Relaxed surfaces of MgNi2O3 (Immm)

Miller indices refer to the conventional cell with roughly a = 3.0 Å, b = 4.2 Å, c = 8.8 Å. A slab's termination, or an adsorbate's site, needn't be the most stable one. Unless it was free, the lattice is the bulk crystal's, which may come from another functional.

A (010) slab with OH added as an adsorbate (HMg16Ni32O49, net moment 1 μB), relaxed in r2SCAN+U with the first 24 atoms held:
98
Lattice="5.9398 0 0 0 17.7084 0 0 0 20.6061" pbc="T T F"
O 1.482 1.478 5.9
O 4.452 1.476 5.9
Ni 2.966 2.954 5.938
Ni 5.939 2.955 5.939
O 1.481 4.429 5.928
O 4.451 4.429 5.928
Ni 2.969 5.905 5.942
Ni 5.937 5.905 5.941
O 1.482 7.38 5.899
O 4.452 7.38 5.897
O 1.483 10.33 5.9
O 4.453 10.331 5.9
Ni 2.966 11.805 5.937
Ni 5.935 11.806 5.937
O 1.486 13.283 5.927
O 4.455 13.284 5.928
Ni 2.966 14.758 5.941
Ni 5.936 14.759 5.94
O 1.483 16.235 5.898
O 4.452 16.234 5.9
Mg 2.966 0.001 5.966
Mg 5.936 0.003 5.967
Mg 2.97 8.853 5.968
Mg 5.939 8.855 5.967
Ni 1.482 1.485 8
Ni 4.452 1.485 7.999
O 2.967 2.954 8.007
O 5.937 2.954 8.007
Mg 1.482 4.427 8.01
Mg 4.452 4.427 8.01
O 2.968 5.897 8.012
O 5.937 5.897 8.012
Ni 1.484 7.365 7.995
Ni 4.452 7.367 7.998
O 2.967 8.85 8.016
O 5.939 8.851 8.019
Ni 1.477 10.328 7.995
Ni 4.457 10.328 7.987
O 2.965 11.814 8.033
O 5.938 11.812 7.988
Mg 1.477 13.291 8.008
Mg 4.455 13.293 7.995
O 2.964 14.753 8.006
O 5.938 14.751 8.014
Ni 1.482 16.225 7.995
Ni 4.451 16.222 7.999
O 2.967 17.706 8.023
O 5.937 17.705 8.023
Ni 2.969 11.795 10.045
O 1.482 1.467 10.104
O 4.452 1.467 10.104
Ni 2.967 2.941 10.114
Ni 5.937 2.941 10.114
O 1.482 4.427 10.089
O 4.452 4.427 10.089
Ni 2.969 5.915 10.12
Ni 5.938 5.915 10.12
O 1.484 7.386 10.1
O 4.455 7.39 10.102
Mg 0.012 8.859 10.109
Mg 2.958 8.856 10.113
O 1.501 10.336 10.086
O 4.44 10.327 10.058
Ni 0.006 11.799 10.083
O 1.497 13.266 10.096
O 4.417 13.271 10.053
Ni 0.013 14.759 10.127
Ni 2.951 14.755 10.126
O 1.48 16.231 10.101
O 4.453 16.224 10.103
Mg 2.968 17.703 10.105
Mg 5.936 17.704 10.106
O 3.002 11.789 11.947
Mg 1.483 4.43 12.144
Mg 4.453 4.428 12.144
Ni 4.47 10.303 12.12
O 5.847 11.803 12.088
Mg 4.469 13.311 12.095
Ni 1.482 1.469 12.172
Ni 4.452 1.47 12.172
O 2.967 2.948 12.207
O 5.937 2.949 12.207
O 2.968 5.904 12.208
O 5.939 5.905 12.209
Ni 1.487 7.395 12.174
Ni 4.453 7.383 12.176
O 0.002 8.86 12.186
O 2.977 8.863 12.19
O 0.003 14.747 12.21
O 2.97 14.736 12.223
Ni 1.486 16.214 12.171
Ni 4.45 16.226 12.175
O 2.966 17.699 12.181
O 5.937 17.699 12.182
Ni 1.466 10.416 12.302
Mg 1.459 13.212 12.344
O 1.705 11.784 13.935
H 2.41 11.68 14.582

A (010) slab with OH added as an adsorbate (HMg16Ni32O49, net moment 1 μB), relaxed in r2SCAN+U with the first 24 atoms held:
98
Lattice="5.9398 0 0 0 17.7084 0 0 0 20.6061" pbc="T T F"
O 1.482 1.478 5.9
O 4.452 1.476 5.9
Ni 2.966 2.954 5.938
Ni 5.939 2.955 5.939
O 1.481 4.429 5.928
O 4.451 4.429 5.928
Ni 2.969 5.905 5.942
Ni 5.937 5.905 5.941
O 1.482 7.38 5.899
O 4.452 7.38 5.897
O 1.483 10.33 5.9
O 4.453 10.331 5.9
Ni 2.966 11.805 5.937
Ni 5.935 11.806 5.937
O 1.486 13.283 5.927
O 4.455 13.284 5.928
Ni 2.966 14.758 5.941
Ni 5.936 14.759 5.94
O 1.483 16.235 5.898
O 4.452 16.234 5.9
Mg 2.966 0.001 5.966
Mg 5.936 0.003 5.967
Mg 2.97 8.853 5.968
Mg 5.939 8.855 5.967
Ni 1.482 1.483 8
Ni 4.452 1.483 7.999
O 2.967 2.952 8.007
O 5.937 2.952 8.007
Mg 1.482 4.425 8.011
Mg 4.452 4.425 8.011
O 2.968 5.896 8.012
O 5.937 5.896 8.012
Ni 1.483 7.364 7.995
Ni 4.452 7.366 7.998
O 2.966 8.849 8.019
O 5.938 8.85 8.022
Ni 1.479 10.329 7.997
Ni 4.454 10.329 7.987
O 2.964 11.81 8.016
O 5.939 11.809 7.992
Mg 1.48 13.286 8.01
Mg 4.454 13.288 7.997
O 5.939 14.748 8.015
O 2.964 14.751 8.009
Ni 1.483 16.222 7.995
Ni 4.452 16.219 7.999
O 2.967 17.704 8.023
O 5.937 17.704 8.024
O 1.483 1.465 10.105
O 4.453 1.465 10.105
Ni 2.968 2.937 10.115
Ni 5.938 2.937 10.115
O 1.483 4.423 10.09
O 4.453 4.423 10.091
Ni 2.969 5.911 10.121
Ni 5.938 5.911 10.121
O 1.483 7.38 10.102
O 4.455 7.384 10.103
Mg 0.009 8.853 10.106
Mg 2.959 8.85 10.111
O 1.496 10.326 10.102
O 4.441 10.323 10.066
Ni 0.005 11.796 10.085
Ni 2.971 11.79 10.06
O 1.497 13.264 10.106
O 4.427 13.271 10.059
Ni 0.013 14.757 10.126
Ni 2.955 14.754 10.127
O 1.482 16.23 10.102
O 4.455 16.223 10.104
Mg 2.969 17.7 10.105
Mg 5.937 17.701 10.106
O 3.023 11.779 12.008
Mg 1.483 4.424 12.146
Mg 4.453 4.422 12.147
Ni 4.475 10.299 12.125
O 5.862 11.8 12.095
Mg 4.476 13.312 12.1
Ni 1.483 1.466 12.174
Ni 4.454 1.467 12.174
O 2.968 2.944 12.209
O 5.938 2.945 12.209
O 0 5.9 12.213
O 2.968 5.899 12.212
Ni 1.487 7.386 12.175
Ni 4.453 7.375 12.176
O 0 8.855 12.186
O 2.976 8.857 12.19
O 2.973 14.735 12.223
O 0.002 14.753 12.214
Ni 1.487 16.216 12.172
Ni 4.453 16.225 12.175
O 2.968 17.696 12.182
O 5.939 17.699 12.183
Ni 1.468 10.393 12.271
Mg 1.462 13.229 12.325
O 1.753 11.834 13.931
H 2.52 11.76 14.511

A (010) slab with OH added as an adsorbate (HMg16Ni32O49, net moment 1 μB), relaxed in r2SCAN+U with the first 24 atoms held:
98
Lattice="5.9398 0 0 0 17.7084 0 0 0 20.6061" pbc="T T F"
O 1.482 1.478 5.9
O 4.452 1.476 5.9
Ni 2.966 2.954 5.938
Ni 5.939 2.955 5.939
O 1.481 4.429 5.928
O 4.451 4.429 5.928
Ni 2.969 5.905 5.942
Ni 5.937 5.905 5.941
O 1.482 7.38 5.899
O 4.452 7.38 5.897
O 1.483 10.33 5.9
O 4.453 10.331 5.9
Ni 2.966 11.805 5.937
Ni 5.935 11.806 5.937
O 1.486 13.283 5.927
O 4.455 13.284 5.928
Ni 2.966 14.758 5.941
Ni 5.936 14.759 5.94
O 1.483 16.235 5.898
O 4.452 16.234 5.9
Mg 2.966 0.001 5.966
Mg 5.936 0.003 5.967
Mg 2.97 8.853 5.968
Mg 5.939 8.855 5.967
O 2.966 -0.001 8.021
O 5.936 -0.001 8.021
Ni 1.482 1.483 7.997
Ni 4.452 1.482 7.996
O 2.968 2.954 8.006
O 5.938 2.954 8.006
Mg 1.484 4.425 8.007
Mg 4.454 4.424 8.006
O 2.971 5.896 8.01
O 5.939 5.897 8.01
Ni 1.487 7.367 7.991
Ni 4.454 7.369 7.993
O 0.001 8.852 8.018
O 2.967 8.852 8.025
Ni 1.483 10.338 8.004
Ni 4.452 10.338 7.996
O 2.964 11.804 8.002
O 5.938 11.803 8.005
Mg 1.48 13.279 8.006
Mg 4.451 13.278 8.008
O 2.965 14.75 8.008
O 5.935 14.75 8.008
Ni 1.481 16.22 7.992
Ni 4.45 16.22 7.992
O 1.482 1.469 10.102
O 4.452 1.469 10.102
Ni 2.968 2.937 10.109
Ni 5.938 2.937 10.109
O 1.485 4.425 10.087
O 4.456 4.425 10.087
Ni 0.002 5.911 10.11
Ni 2.974 5.909 10.11
O 1.491 7.377 10.095
O 4.46 7.382 10.1
Mg 0.011 8.863 10.084
Mg 2.965 8.861 10.113
O 1.481 10.318 10.141
O 4.451 10.317 10.095
Ni 0 11.785 10.116
Ni 2.954 11.784 10.101
O 1.475 13.281 10.083
O 4.446 13.277 10.082
Ni 2.962 14.759 10.112
Ni 5.932 14.761 10.111
O 1.479 16.235 10.097
O 4.448 16.234 10.097
Mg 2.965 17.702 10.1
Mg 5.935 17.702 10.1
Mg 1.487 4.415 12.139
Mg 4.455 4.414 12.14
O 0.029 8.863 12.133
O 2.94 11.773 12.15
Mg 1.464 13.272 12.141
Mg 4.443 13.279 12.132
Ni 1.482 1.465 12.17
Ni 4.452 1.465 12.169
O 2.969 2.945 12.205
O 5.939 2.95 12.206
O 0 5.908 12.207
O 2.977 5.894 12.207
Ni 1.501 7.364 12.155
Ni 4.465 7.365 12.158
O 3.007 8.818 12.196
Ni 4.453 10.33 12.155
O 5.91 11.807 12.184
O 2.959 14.739 12.207
O 5.929 14.752 12.204
Ni 1.478 16.221 12.165
Ni 4.447 16.222 12.165
O 2.965 17.699 12.179
O 5.935 17.703 12.178
Ni 1.465 10.325 12.395
O 1.469 10.336 14.21
H 2.138 9.704 14.505

A (010) slab with OH added as an adsorbate (HMg16Ni32O49, net moment 1 μB), relaxed in r2SCAN+U with the first 24 atoms held:
98
Lattice="5.9398 0 0 0 17.7084 0 0 0 20.6061" pbc="T T F"
O 1.482 1.478 5.9
O 4.452 1.476 5.9
Ni 2.966 2.954 5.938
Ni 5.939 2.955 5.939
O 1.481 4.429 5.928
O 4.451 4.429 5.928
Ni 2.969 5.905 5.942
Ni 5.937 5.905 5.941
O 1.482 7.38 5.899
O 4.452 7.38 5.897
O 1.483 10.33 5.9
O 4.453 10.331 5.9
Ni 2.966 11.805 5.937
Ni 5.935 11.806 5.937
O 1.486 13.283 5.927
O 4.455 13.284 5.928
Ni 2.966 14.758 5.941
Ni 5.936 14.759 5.94
O 1.483 16.235 5.898
O 4.452 16.234 5.9
Mg 2.966 0.001 5.966
Mg 5.936 0.003 5.967
Mg 2.97 8.853 5.968
Mg 5.939 8.855 5.967
O 5.938 -0.002 8.02
Ni 1.482 1.483 7.998
Ni 4.452 1.482 7.997
O 2.967 2.954 8.005
O 5.937 2.954 8.005
Mg 1.482 4.424 8.008
Mg 4.451 4.423 8.008
O 2.968 5.897 8.008
O 5.935 5.898 8.009
Ni 1.482 7.364 7.994
Ni 4.45 7.366 7.994
O 0.006 8.859 8.023
O 2.958 8.859 8.025
Ni 1.482 10.34 7.992
Ni 4.452 10.337 7.998
O 0.005 11.801 8.003
O 2.961 11.8 8.004
Mg 1.484 13.285 8.008
Mg 4.454 13.282 8.005
O 2.969 14.749 8.006
O 5.939 14.749 8.006
Ni 1.483 16.221 7.993
Ni 4.453 16.221 7.994
O 2.967 17.707 8.02
O 1.483 1.467 10.101
O 4.453 1.467 10.101
Ni 2.967 2.936 10.111
Ni 5.937 2.936 10.111
O 1.482 4.423 10.087
O 4.451 4.423 10.087
Ni 2.965 5.907 10.115
Ni 5.936 5.906 10.114
O 1.483 7.375 10.092
O 4.446 7.376 10.094
Mg 5.934 8.847 10.096
Mg 2.966 8.851 10.107
O 4.451 10.316 10.085
Ni 2.974 11.796 10.103
Ni 5.938 11.796 10.105
O 1.486 13.28 10.083
O 4.456 13.282 10.074
Ni 0.002 14.761 10.114
Ni 2.968 14.761 10.114
O 1.484 16.234 10.096
O 4.454 16.233 10.096
Mg 2.968 17.702 10.101
Mg 5.938 17.702 10.101
O 1.482 10.316 10.212
Mg 1.482 4.417 12.143
Mg 4.451 4.413 12.143
O 5.925 8.83 12.134
O 0.003 11.789 12.15
O 2.988 11.793 12.146
Mg 4.458 13.277 12.137
Ni 1.483 1.463 12.171
Ni 4.453 1.463 12.17
O 2.967 2.944 12.205
O 5.938 2.942 12.205
O 2.967 5.9 12.209
O 5.936 5.891 12.205
Ni 1.472 7.377 12.165
Ni 4.455 7.358 12.165
O 2.952 8.86 12.173
Ni 1.487 10.327 12.228
Ni 4.47 10.324 12.16
Mg 1.491 13.255 12.157
O 0.001 14.743 12.205
O 2.97 14.744 12.205
Ni 1.484 16.217 12.166
Ni 4.455 16.219 12.167
O 2.968 17.698 12.178
O 5.938 17.698 12.178
O 1.482 10.357 14.036
H 2.221 9.783 14.279

A (010) slab with O added as an adsorbate (Mg16Ni32O49), relaxed in r2SCAN+U with the first 24 atoms held:
97
Lattice="5.9398 0 0 0 17.7084 0 0 0 20.6061" pbc="T T F"
O 1.482 1.478 5.9
O 4.452 1.476 5.9
Ni 2.966 2.954 5.938
Ni 5.939 2.955 5.939
O 1.481 4.429 5.928
O 4.451 4.429 5.928
Ni 2.969 5.905 5.942
Ni 5.937 5.905 5.941
O 1.482 7.38 5.899
O 4.452 7.38 5.897
O 1.483 10.33 5.9
O 4.453 10.331 5.9
Ni 2.966 11.805 5.937
Ni 5.935 11.806 5.937
O 1.486 13.283 5.927
O 4.455 13.284 5.928
Ni 2.966 14.758 5.941
Ni 5.936 14.759 5.94
O 1.483 16.235 5.898
O 4.452 16.234 5.9
Mg 2.966 0.001 5.966
Mg 5.936 0.003 5.967
Mg 2.97 8.853 5.968
Mg 5.939 8.855 5.967
O 5.938 -0.001 8.02
Ni 1.485 1.484 8.002
Ni 4.449 1.484 8.002
O 2.967 2.957 8.024
O 5.937 2.958 8.017
Mg 1.485 4.428 8.027
Mg 4.45 4.428 8.027
O 2.967 5.888 8.025
O 5.937 5.89 8.015
Ni 1.484 7.368 7.993
Ni 4.451 7.368 7.993
O 2.968 8.856 8.012
O 5.937 8.854 8.014
Ni 1.483 10.339 7.99
Ni 4.452 10.339 7.99
O 2.968 11.81 7.998
O 5.938 11.809 7.998
Mg 1.483 13.277 7.999
Mg 4.452 13.277 7.999
O 2.968 14.749 8.003
O 5.938 14.748 8.004
Ni 1.481 16.217 7.986
Ni 4.453 16.217 7.987
O 2.967 17.706 8.016
O 1.481 1.453 10.111
O 4.455 1.453 10.111
Ni 5.937 2.936 10.096
Ni 2.967 5.919 10.137
Ni 5.937 5.932 10.123
O 1.492 7.4 10.082
O 4.442 7.4 10.082
Mg 2.967 8.866 10.087
Mg 5.937 8.863 10.087
O 1.483 10.333 10.086
O 4.452 10.333 10.087
Ni 2.967 11.795 10.098
Ni 5.937 11.795 10.098
O 1.483 13.275 10.075
O 4.452 13.275 10.075
Ni 2.968 14.751 10.103
Ni 5.937 14.75 10.102
O 1.484 16.219 10.085
O 4.451 16.219 10.085
Mg 2.968 17.682 10.08
Mg 5.938 17.685 10.098
Ni 2.968 2.945 10.16
O 1.466 4.418 10.154
O 4.468 4.419 10.154
Mg 1.483 13.26 12.133
Mg 4.452 13.26 12.133
Ni 1.542 1.358 12.182
Ni 4.393 1.359 12.181
O 5.938 2.605 12.161
O 2.966 2.931 12.222
O 2.966 5.955 12.233
O 5.936 6.044 12.156
Ni 1.478 7.438 12.155
Ni 4.455 7.438 12.156
O 2.967 8.885 12.169
O 5.937 8.904 12.162
Ni 1.482 10.345 12.159
Ni 4.453 10.345 12.159
O 2.968 11.807 12.197
O 5.937 11.808 12.196
O 2.968 14.726 12.201
O 5.938 14.719 12.199
Ni 1.476 16.171 12.157
Ni 4.46 16.171 12.157
O 2.968 17.637 12.174
O 5.938 17.621 12.173
Mg 1.508 4.531 12.258
Mg 4.425 4.533 12.257
O 5.937 3.62 13.251

A (010) slab with O added as an adsorbate (Mg16Ni32O49, net moment 2 μB), relaxed in r2SCAN+U with the first 24 atoms held:
97
Lattice="5.9398 0 0 0 17.7084 0 0 0 20.6061" pbc="T T F"
O 1.482 1.478 5.9
O 4.452 1.476 5.9
Ni 2.966 2.954 5.938
Ni 5.939 2.955 5.939
O 1.481 4.429 5.928
O 4.451 4.429 5.928
Ni 2.969 5.905 5.942
Ni 5.937 5.905 5.941
O 1.482 7.38 5.899
O 4.452 7.38 5.897
O 1.483 10.33 5.9
O 4.453 10.331 5.9
Ni 2.966 11.805 5.937
Ni 5.935 11.806 5.937
O 1.486 13.283 5.927
O 4.455 13.284 5.928
Ni 2.966 14.758 5.941
Ni 5.936 14.759 5.94
O 1.483 16.235 5.898
O 4.452 16.234 5.9
Mg 2.966 0.001 5.966
Mg 5.936 0.003 5.967
Mg 2.97 8.853 5.968
Mg 5.939 8.855 5.967
Ni 1.481 1.481 7.999
Ni 4.451 1.481 7.998
O 2.966 2.951 8.005
O 5.936 2.951 8.005
Mg 1.482 4.422 8.009
Mg 4.451 4.421 8.009
O 2.968 5.895 8.008
O 5.935 5.895 8.008
Ni 1.482 7.362 7.993
Ni 4.452 7.364 7.994
O 0.004 8.858 8.023
O 2.96 8.858 8.023
Ni 1.482 10.339 7.994
Ni 4.452 10.336 7.998
O 0.004 11.799 8.005
O 2.961 11.799 8.005
Mg 1.482 13.282 8.008
Mg 4.452 13.279 8.006
O 2.967 14.747 8.007
O 5.937 14.747 8.007
Ni 1.482 16.219 7.993
Ni 4.452 16.219 7.993
O 2.966 17.704 8.021
O 5.937 17.704 8.021
O 1.481 1.463 10.103
O 4.451 1.463 10.102
Ni 2.966 2.933 10.113
Ni 5.936 2.933 10.113
O 1.481 4.418 10.087
O 4.451 4.418 10.087
Ni 2.966 5.903 10.115
Ni 5.936 5.903 10.115
O 1.481 7.372 10.088
O 4.451 7.373 10.093
Mg 2.968 8.845 10.099
Mg 5.935 8.845 10.099
O 4.451 10.315 10.093
Ni 2.969 11.789 10.108
Ni 5.934 11.789 10.109
O 1.481 13.275 10.082
O 4.452 13.274 10.078
Ni 2.965 14.758 10.113
Ni 5.937 14.758 10.113
O 1.481 16.228 10.096
O 4.451 16.228 10.096
Mg 2.966 17.699 10.102
Mg 5.936 17.699 10.102
O 1.481 10.313 10.201
Mg 1.481 4.414 12.146
Mg 4.451 4.411 12.145
O 0.001 8.839 12.145
O 2.961 8.84 12.145
Mg 1.482 13.264 12.145
Mg 4.451 13.273 12.141
Ni 1.481 1.46 12.172
Ni 4.451 1.46 12.172
O 2.966 2.939 12.206
O 5.936 2.939 12.206
O 2.968 5.893 12.204
O 5.934 5.893 12.204
Ni 1.481 7.37 12.163
Ni 4.451 7.355 12.167
Ni 1.481 10.315 12.225
Ni 4.451 10.311 12.178
O 2.967 11.786 12.16
O 5.936 11.786 12.161
O 2.967 14.739 12.203
O 5.936 14.739 12.203
Ni 1.481 16.216 12.167
Ni 4.451 16.217 12.166
O 2.966 17.693 12.178
O 5.936 17.693 12.178
O 1.48 10.333 13.988

A (010) slab with O added as an adsorbate (Mg16Ni32O49, net moment 2 μB), relaxed in r2SCAN+U with the first 24 atoms held:
97
Lattice="5.9398 0 0 0 17.7084 0 0 0 20.6061" pbc="T T F"
O 1.482 1.478 5.9
O 4.452 1.476 5.9
Ni 2.966 2.954 5.938
Ni 5.939 2.955 5.939
O 1.481 4.429 5.928
O 4.451 4.429 5.928
Ni 2.969 5.905 5.942
Ni 5.937 5.905 5.941
O 1.482 7.38 5.899
O 4.452 7.38 5.897
O 1.483 10.33 5.9
O 4.453 10.331 5.9
Ni 2.966 11.805 5.937
Ni 5.935 11.806 5.937
O 1.486 13.283 5.927
O 4.455 13.284 5.928
Ni 2.966 14.758 5.941
Ni 5.936 14.759 5.94
O 1.483 16.235 5.898
O 4.452 16.234 5.9
Mg 2.966 0.001 5.966
Mg 5.936 0.003 5.967
Mg 2.97 8.853 5.968
Mg 5.939 8.855 5.967
Ni 1.482 1.484 7.998
Ni 4.452 1.484 7.998
O 2.967 2.954 8.006
O 5.937 2.954 8.006
Mg 1.482 4.427 8.009
Mg 4.452 4.426 8.009
O 2.967 5.896 8.01
O 5.937 5.897 8.011
Ni 1.482 7.365 7.994
Ni 4.452 7.367 7.995
O 2.967 8.851 8.019
O 5.938 8.851 8.019
Ni 1.482 10.332 7.998
Ni 4.452 10.333 7.99
O 0 11.81 8.003
O 2.966 11.81 8.003
Mg 1.482 13.285 8.01
Mg 4.452 13.287 8
O 2.966 14.751 8.012
O 5.939 14.75 8.012
Ni 1.482 16.222 7.995
Ni 4.452 16.221 7.997
O 2.967 17.706 8.022
O 5.937 17.706 8.022
O 1.482 1.469 10.102
O 4.451 1.469 10.102
Ni 2.967 2.941 10.111
Ni 5.937 2.941 10.112
O 1.482 4.425 10.088
O 4.452 4.425 10.088
Ni 2.967 5.911 10.118
Ni 5.937 5.912 10.117
O 1.482 7.38 10.099
O 4.452 7.383 10.099
Mg 0.005 8.852 10.103
Mg 2.96 8.851 10.104
O 1.483 10.318 10.108
O 4.453 10.322 10.079
Ni 2.968 11.794 10.078
Ni 5.937 11.793 10.079
O 1.481 13.273 10.109
O 4.453 13.276 10.076
Ni 0.006 14.761 10.123
Ni 2.958 14.76 10.123
O 1.482 16.235 10.102
O 4.451 16.231 10.102
Mg 2.967 17.706 10.102
Mg 5.936 17.705 10.102
Mg 1.482 4.427 12.144
Mg 4.452 4.425 12.144
Ni 4.451 10.292 12.139
O 3.029 11.788 12.094
O 5.869 11.787 12.097
Mg 4.453 13.324 12.13
Ni 1.481 1.474 12.171
Ni 4.452 1.474 12.171
O 2.967 2.949 12.206
O 5.936 2.949 12.206
O 2.966 5.902 12.21
O 5.937 5.901 12.208
Ni 1.481 7.383 12.171
Ni 4.451 7.374 12.173
O 2.97 8.857 12.179
O 5.932 8.854 12.179
Ni 1.481 10.368 12.248
O 2.966 14.753 12.216
O 5.937 14.753 12.218
Ni 1.482 16.231 12.172
Ni 4.451 16.237 12.173
O 2.966 17.704 12.181
O 5.937 17.706 12.18
Mg 1.483 13.272 12.264
O 1.476 11.71 13.77

A (010) slab with O added as an adsorbate (Mg16Ni32O49, net moment 2 μB), relaxed in r2SCAN+U with the first 24 atoms held:
97
Lattice="5.9398 0 0 0 17.7084 0 0 0 20.6061" pbc="T T F"
O 1.482 1.478 5.9
O 4.452 1.476 5.9
Ni 2.966 2.954 5.938
Ni 5.939 2.955 5.939
O 1.481 4.429 5.928
O 4.451 4.429 5.928
Ni 2.969 5.905 5.942
Ni 5.937 5.905 5.941
O 1.482 7.38 5.899
O 4.452 7.38 5.897
O 1.483 10.33 5.9
O 4.453 10.331 5.9
Ni 2.966 11.805 5.937
Ni 5.935 11.806 5.937
O 1.486 13.283 5.927
O 4.455 13.284 5.928
Ni 2.966 14.758 5.941
Ni 5.936 14.759 5.94
O 1.483 16.235 5.898
O 4.452 16.234 5.9
Mg 2.966 0.001 5.966
Mg 5.936 0.003 5.967
Mg 2.97 8.853 5.968
Mg 5.939 8.855 5.967
O 2.967 -0.001 8.02
O 5.937 -0.001 8.021
Ni 1.482 1.483 7.997
Ni 4.452 1.483 7.996
O 2.967 2.954 8.006
O 5.937 2.954 8.006
Mg 1.482 4.426 8.007
Mg 4.452 4.425 8.006
O 2.968 5.896 8.009
O 5.936 5.896 8.009
Ni 1.483 7.366 7.991
Ni 4.453 7.369 7.992
O 2.967 8.851 8.021
O 5.938 8.851 8.02
Ni 1.483 10.338 8.006
Ni 4.453 10.338 7.996
O 2.966 11.805 8.004
O 5.939 11.805 8.004
Mg 1.483 13.279 8.006
Mg 4.453 13.276 8.008
O 2.968 14.75 8.009
O 5.937 14.75 8.008
Ni 1.482 16.22 7.992
Ni 4.452 16.22 7.992
O 1.482 1.469 10.102
O 4.452 1.469 10.102
Ni 2.967 2.938 10.109
Ni 5.937 2.938 10.109
O 1.482 4.425 10.087
O 4.452 4.424 10.087
Ni 2.968 5.91 10.11
Ni 5.936 5.91 10.11
O 1.483 7.375 10.094
O 4.452 7.381 10.099
Mg 0.008 8.862 10.097
Mg 2.958 8.862 10.097
O 1.483 10.318 10.14
O 4.453 10.32 10.095
Ni 0.007 11.782 10.112
Ni 2.958 11.782 10.112
O 1.483 13.282 10.083
O 4.452 13.276 10.085
Ni 2.968 14.761 10.11
Ni 5.937 14.761 10.11
O 1.482 16.234 10.097
O 4.452 16.234 10.097
Mg 2.967 17.703 10.099
Mg 5.937 17.703 10.099
Mg 1.482 4.416 12.14
Mg 4.452 4.416 12.141
Mg 1.482 13.279 12.133
Mg 4.452 13.282 12.135
Ni 1.482 1.467 12.169
Ni 4.452 1.467 12.169
O 2.967 2.947 12.205
O 5.937 2.947 12.205
O 2.971 5.902 12.206
O 5.934 5.902 12.206
Ni 1.483 7.365 12.158
Ni 4.452 7.364 12.158
O 2.983 8.832 12.155
O 5.922 8.832 12.155
Ni 4.452 10.32 12.154
O 2.967 11.794 12.177
O 5.938 11.794 12.178
O 2.968 14.747 12.206
O 5.937 14.747 12.206
Ni 1.482 16.225 12.165
Ni 4.452 16.225 12.165
O 2.967 17.702 12.178
O 5.937 17.702 12.178
Ni 1.482 10.325 12.413
O 1.483 10.234 14.13

A (010) slab with O added as an adsorbate (Mg16Ni32O49, net moment 2 μB), relaxed in r2SCAN+U with the first 24 atoms held:
97
Lattice="5.9398 0 0 0 17.7084 0 0 0 20.6061" pbc="T T F"
O 1.482 1.478 5.9
O 4.452 1.476 5.9
Ni 2.966 2.954 5.938
Ni 5.939 2.955 5.939
O 1.481 4.429 5.928
O 4.451 4.429 5.928
Ni 2.969 5.905 5.942
Ni 5.937 5.905 5.941
O 1.482 7.38 5.899
O 4.452 7.38 5.897
O 1.483 10.33 5.9
O 4.453 10.331 5.9
Ni 2.966 11.805 5.937
Ni 5.935 11.806 5.937
O 1.486 13.283 5.927
O 4.455 13.284 5.928
Ni 2.966 14.758 5.941
Ni 5.936 14.759 5.94
O 1.483 16.235 5.898
O 4.452 16.234 5.9
Mg 2.966 0.001 5.966
Mg 5.936 0.003 5.967
Mg 2.97 8.853 5.968
Mg 5.939 8.855 5.967
Ni 1.482 1.482 7.999
Ni 4.451 1.482 7.999
O 2.966 2.952 8.006
O 5.936 2.952 8.006
Mg 1.482 4.423 8.009
Mg 4.451 4.422 8.009
O 2.968 5.895 8.009
O 5.935 5.895 8.009
Ni 1.482 7.361 7.993
Ni 4.452 7.364 7.994
O 0.005 8.857 8.022
O 2.959 8.857 8.022
Ni 1.482 10.337 7.992
Ni 4.452 10.336 7.994
O 0.003 11.801 8.004
O 2.962 11.801 8.004
Mg 1.482 13.284 8.008
Mg 4.452 13.28 8.004
O 2.966 14.749 8.008
O 5.938 14.749 8.008
Ni 1.482 16.22 7.994
Ni 4.452 16.22 7.995
O 2.966 17.705 8.022
O 5.937 17.705 8.022
O 1.481 1.465 10.104
O 4.451 1.465 10.104
Ni 2.966 2.935 10.114
Ni 5.936 2.935 10.114
O 1.481 4.42 10.089
O 4.451 4.42 10.089
Ni 2.966 5.905 10.117
Ni 5.937 5.905 10.117
O 1.482 7.373 10.092
O 4.451 7.374 10.092
Mg 2.967 8.844 10.096
Mg 5.936 8.844 10.096
O 4.452 10.316 10.081
Ni 2.97 11.793 10.1
Ni 5.933 11.793 10.1
O 1.482 13.275 10.086
O 4.452 13.277 10.077
Ni 2.964 14.759 10.116
Ni 5.939 14.759 10.116
O 1.482 16.23 10.099
O 4.452 16.23 10.099
Mg 2.966 17.701 10.103
Mg 5.936 17.701 10.103
O 1.482 10.316 10.199
Mg 1.481 4.419 12.147
Mg 4.451 4.416 12.147
O 2.967 8.848 12.142
O 5.936 8.848 12.142
Mg 4.451 13.275 12.138
Ni 1.481 1.463 12.174
Ni 4.451 1.462 12.174
O 2.966 2.942 12.208
O 5.936 2.942 12.208
O 2.967 5.898 12.207
O 5.935 5.898 12.207
Ni 1.481 7.383 12.17
Ni 4.451 7.362 12.166
Ni 1.481 10.332 12.219
Ni 4.451 10.308 12.154
O 2.972 11.783 12.152
O 5.931 11.783 12.152
Mg 1.482 13.256 12.16
O 2.966 14.737 12.208
O 5.937 14.737 12.208
Ni 1.481 16.215 12.17
Ni 4.451 16.218 12.169
O 2.966 17.694 12.181
O 5.936 17.694 12.181
O 1.481 10.42 13.984
